Relaxed structures from a DFT study of the aqueous equilibrium [Co(C2HO4)(H2O)5]⁺ ⇌ [Co(C2O4)(H2O)4] + H2O + H⁺; ligand, in any protonation state: oxalate

They can include metastable forms and fragments. Learned potentials proposed many of the starting structures.

A dissolved species (2 C, 1 Co, 11 H and 9 O atoms, charge +1, quartet), relaxed in B3LYP-D4 in a continuum of water:
23
pbc="F F F"
Co 0.137 -0.837 0.099
O -1.513 3.507 0.465
C -0.606 3.476 -0.5
O -0.319 4.451 -1.158
C 0.049 2.078 -0.711
O -0.387 1.188 0.078
O 0.909 1.969 -1.598
O 1.496 -0.494 1.696
O 1.65 -0.588 -1.359
O -1.453 -1.153 1.475
O 0.685 -2.893 0.185
O -1.232 -1.187 -1.496
H -0.812 -1.372 -2.352
H -1.186 -1.372 2.382
H 2.012 -1.264 1.985
H 0.615 -3.379 -0.653
H 1.563 0.375 -1.591
H -1.843 -0.451 -1.663
H 0.204 -3.43 0.836
H 2.557 -0.713 -1.039
H -2.065 -0.404 1.56
H 1.114 -0.116 2.505
H -1.572 2.607 0.853

A dissolved species (2 C, 1 Co, 9 H and 8 O atoms, charge +1, quartet), relaxed in B3LYP-D4 in a continuum of water:
20
pbc="F F F"
Co 0.433 0.171 0.318
O -0.888 -1.445 0.242
C -1.651 -1.498 -0.766
O -2.51 -2.339 -1.051
C -1.453 -0.321 -1.762
O -0.609 0.542 -1.552
O -2.221 -0.302 -2.817
O 1.653 1.903 0.289
O 1.931 -0.734 -0.872
O 1.371 -0.474 2.092
O -1.033 1.288 1.364
H 0.797 -0.551 2.872
H -0.799 1.579 2.261
H 1.29 2.683 0.739
H 2.715 -1.049 -0.393
H 2.139 0.046 2.382
H -1.896 0.85 1.446
H 1.635 -1.486 -1.411
H 1.917 2.213 -0.593
H -2.82 -1.08 -2.788

A dissolved species (2 C, 1 Co, 11 H and 9 O atoms, charge +1, quartet), relaxed in B3LYP-D4 in a continuum of water:
23
pbc="F F F"
Co -0.125 -0.814 -0.191
O 1.045 3.149 1.956
C 0.623 3.441 0.735
O 0.6 4.572 0.305
C 0.165 2.201 -0.091
O 0.264 1.106 0.539
O -0.241 2.392 -1.247
O -0.565 -2.779 -0.88
O -2.046 -0.864 0.727
O 1.814 -0.783 -1.082
O -0.854 -0.088 -2.038
O 0.699 -1.567 1.617
H 0.971 2.176 2.075
H -0.487 -3.486 -0.219
H -0.05 -3.083 -1.645
H -2.798 -0.928 0.117
H -2.239 -0.101 1.297
H 1.988 -1.466 -1.749
H 2.558 -0.832 -0.46
H -1.801 -0.232 -2.191
H -0.73 0.894 -1.946
H 1.141 -0.898 2.164
H 0.068 -2.009 2.208

A dissolved species (2 C, 1 Co, 11 H and 9 O atoms, charge +1, quartet), relaxed in B3LYP-D4 in a continuum of water:
23
pbc="F F F"
Co -0.16 -0.759 -0.204
O 1.032 3.208 1.921
C 0.68 3.484 0.674
O 0.72 4.605 0.218
C 0.215 2.242 -0.143
O 0.254 1.159 0.514
O -0.138 2.419 -1.319
O -0.623 -2.729 -0.871
O -2.11 -0.683 0.636
O 1.794 -0.773 -1.068
O -0.834 -0.054 -2.079
O 0.629 -1.526 1.616
H 0.917 2.242 2.06
H -0.431 -3.439 -0.236
H -0.197 -3.002 -1.7
H -2.153 -0.552 1.597
H -2.675 -1.451 0.451
H 1.946 -1.442 -1.755
H 2.525 -0.88 -0.438
H -1.785 -0.163 -2.239
H -0.673 0.924 -2.007
H 1.079 -0.868 2.172
H -0.012 -1.962 2.2

A dissolved species (2 C, 1 Co, 11 H and 9 O atoms, charge +1, quartet), relaxed in B3LYP-D4 in a continuum of water:
23
pbc="F F F"
Co 0.333 0.54 0.594
O -2.004 -2.934 -2.909
C -1.042 -2.416 -2.389
O 0.202 -2.754 -2.694
C -1.149 -1.3 -1.308
O -0.026 -0.892 -0.886
O -2.282 -0.922 -0.973
O 0.007 -0.952 2.079
O -1.719 1.038 0.748
O 0.786 1.949 2.115
O 0.75 2.063 -0.838
O 2.387 0.003 0.414
H 0.806 -2.202 -2.149
H -2.146 0.393 0.124
H -0.046 -1.852 1.718
H -0.811 -0.834 2.59
H -1.96 1.925 0.436
H 1.243 2.753 1.819
H 0.026 2.259 2.634
H 0.98 1.732 -1.722
H 0.034 2.704 -0.982
H 3.016 0.592 0.861
H 2.614 -0.892 0.714

A dissolved species (2 C, 1 Co, 11 H and 9 O atoms, charge +1, quartet), relaxed in B3LYP-D4 in a continuum of water:
23
pbc="F F F"
Co -0.158 -0.761 -0.206
O 1.013 3.215 1.917
C 0.672 3.486 0.666
O 0.717 4.604 0.205
C 0.212 2.24 -0.15
O 0.25 1.159 0.51
O -0.136 2.414 -1.327
O -0.615 -2.732 -0.876
O -2.112 -0.691 0.628
O 1.798 -0.775 -1.06
O -0.832 -0.059 -2.082
O 0.629 -1.522 1.619
H 0.898 2.249 2.058
H -0.436 -3.444 -0.24
H -0.177 -3.005 -1.699
H -2.158 -0.541 1.586
H -2.671 -1.466 0.457
H 1.976 -1.483 -1.701
H 2.53 -0.813 -0.424
H -1.783 -0.171 -2.243
H -0.673 0.919 -2.011
H 1.065 -0.857 2.177
H -0.011 -1.967 2.199

A dissolved species with 12 outer waters (2 C, 1 Co, 33 H and 20 O atoms, charge +1, quartet), relaxed in B3LYP-D4 in a continuum of water:
56
pbc="F F F"
Co 0.391 0.14 -0.655
O -1.083 -1.356 -0.681
C -1.906 -1.372 -1.638
O -2.917 -2.089 -1.729
C -1.555 -0.347 -2.762
O -0.587 0.391 -2.575
O -2.254 -0.278 -3.847
O 1.448 1.976 -0.924
O 1.909 -0.934 -1.699
O 1.301 -0.449 1.118
O -1.032 1.312 0.469
H 0.718 -0.727 1.866
H -0.507 1.867 1.084
H 1.334 2.51 -0.102
H 2.767 -0.517 -1.475
H 2.005 0.14 1.489
H -1.654 0.771 1.023
H 1.953 -1.856 -1.327
H 1.032 2.502 -1.662
H -3.054 -0.924 -3.935
O 3.93 0.866 -0.802
H 4.66 1.224 -1.33
H 3.153 1.444 -0.986
O 3.236 1.275 1.895
H 3.726 1.198 1.048
H 3.863 1.038 2.618
O -3.908 -2.333 0.866
H -4.873 -2.251 0.816
H -3.605 -2.353 -0.07
O 0.091 3.24 -2.881
H -0.05 2.434 -3.406
H -0.742 3.307 -2.351
O 1.901 -3.43 -0.633
H 1.158 -3.462 0.022
H 2.701 -3.61 -0.118
O -4.217 -1.893 -4.096
H -5.075 -1.439 -4.1
H -4.082 -2.2 -3.173
O -2.163 3.115 -1.314
H -1.827 2.482 -0.637
H -2.418 3.907 -0.818
O -0.35 -3.423 0.974
H -0.269 -2.918 1.808
H -0.762 -2.768 0.368
O -2.644 -0.227 2.017
H -3.159 -0.964 1.592
H -3.268 0.238 2.595
O 1.011 2.861 1.622
H 1.078 3.768 1.955
H 1.838 2.4 1.9
O -0.395 -1.42 2.992
H -0.259 -1.32 3.945
H -1.254 -0.977 2.782
O 4.972 0.622 3.927
H 4.9 -0.309 4.191
H 4.791 1.118 4.741

A dissolved species with 12 outer waters (2 C, 1 Co, 35 H and 21 O atoms, charge +1, quartet), relaxed in B3LYP-D4 in a continuum of water:
59
pbc="F F F"
Co 0.439 -0.37 -0.602
O 2.172 3.743 0.943
C 1.657 3.892 -0.259
O 1.722 4.949 -0.857
C 0.973 2.641 -0.888
O 1.082 1.584 -0.216
O 0.385 2.797 -1.977
O -0.147 -2.399 -1.026
O -1.466 -0.07 0.292
O 2.328 -0.84 -1.535
O -0.323 0.24 -2.515
O 1.316 -0.716 1.323
H 2.022 2.846 1.368
H 0.173 -3.015 -0.309
H 0.31 -2.687 -1.851
H -1.561 -0.078 1.281
H -2.114 -0.732 -0.045
H 2.153 -1.5 -2.246
H 2.881 -1.333 -0.89
H -1.314 0.179 -2.597
H -0.122 1.211 -2.501
H 1.546 0.129 1.786
H 0.802 -1.258 1.971
O 1.864 1.64 2.583
H 0.997 1.893 2.996
H 2.52 1.672 3.296
O -2.318 2.381 -0.67
H -1.636 2.61 -1.325
H -2.022 1.509 -0.319
O 0.418 -0.863 -4.941
H -0.399 -1.051 -5.429
H 0.126 -0.394 -4.123
O 0.819 -3.936 0.96
H 1.746 -3.627 0.906
H 0.447 -3.458 1.73
O -2.846 -2.048 -1.017
H -1.93 -2.409 -1.095
H -3.395 -2.747 -0.632
O 1.374 -2.758 -3.277
H 1.816 -3.53 -3.659
H 1.036 -2.21 -4.031
O -0.157 -2.246 3.043
H 0.238 -2.366 3.92
H -0.833 -1.532 3.147
O -1.396 3.925 1.417
H -1.778 3.405 0.666
H -2.078 4.572 1.652
O -1.795 -0.084 2.971
H -1.412 0.795 3.234
H -2.724 -0.068 3.245
O -0.618 2.302 3.414
H -0.745 2.755 4.262
H -0.942 2.932 2.712
O -3.023 0.13 -2.705
H -3.149 -0.659 -2.132
H -3.208 0.89 -2.126
O 3.264 -2.432 0.583
H 2.71 -1.756 1.041
H 4.111 -2.451 1.053
